Relaxed crystal structures

IrPd2Ag (P4/mmm), relaxed in r2SCAN:
{"group": "P4/mmm", "cell": {"a": 2.769, "c": 7.984}, "sites": [["Ag", "1a", 0, 0, 0], ["Pd", "2h", 0.5, 0.5, 0.2616], ["Ir", "1b", 0, 0, 0.5]]}

IrAgPb2 (Fm-3m), relaxed in r2SCAN:
{"group": "Fm-3m", "cell": {"a": 6.951}, "sites": [["Ag", "4b", 0.5, 0.5, 0.5], ["Pb", "8c", 0.25, 0.25, 0.25], ["Ir", "4a", 0, 0, 0]]}

Li2IrAg (Fm-3m), relaxed in r2SCAN:
{"group": "Fm-3m", "cell": {"a": 5.947}, "sites": [["Ag", "4b", 0.5, 0.5, 0.5], ["Li", "8c", 0.25, 0.25, 0.25], ["Ir", "4a", 0, 0, 0]]}

IrPd2Ag (R-3m), relaxed in r2SCAN:
{"group": "R-3m", "cell": {"a": 2.764, "c": 27.476}, "sites": [["Ag", "3a", 0, 0, 0], ["Pd", "6c", 0, 0, 0.247], ["Ir", "3b", 0, 0, 0.5]]}

Mg2OsAg (Fm-3m), relaxed in r2SCAN:
{"group": "Fm-3m", "cell": {"a": 6.352}, "sites": [["Ag", "4b", 0.5, 0.5, 0.5], ["Mg", "8c", 0.25, 0.25, 0.25], ["Os", "4a", 0, 0, 0]]}

Mg2IrAg (F-43m), relaxed in r2SCAN:
{"group": "F-43m", "cell": {"a": 6.417}, "sites": [["Ir", "4a", 0, 0, 0], ["Mg", "4b", 0.5, 0.5, 0.5], ["Mg", "4c", 0.25, 0.25, 0.25], ["Ag", "4d", 0.75, 0.75, 0.75]]}

Mg2IrAg (P4/mmm), relaxed in r2SCAN:
{"group": "P4/mmm", "cell": {"a": 3.166, "c": 6.5}, "sites": [["Mg", "2g", 0, 0, 0.2244], ["Ir", "1c", 0.5, 0.5, 0], ["Ag", "1d", 0.5, 0.5, 0.5]]}

Mg2IrAg (P63/mmc), relaxed in r2SCAN:
{"group": "P6_3/mmc", "cell": {"a": 4.347, "c": 8.579}, "sites": [["Ir", "2a", 0, 0, 0], ["Ag", "2c", "1/3", "2/3", 0.25], ["Mg", "4f", "1/3", "2/3", 0.5843]]}
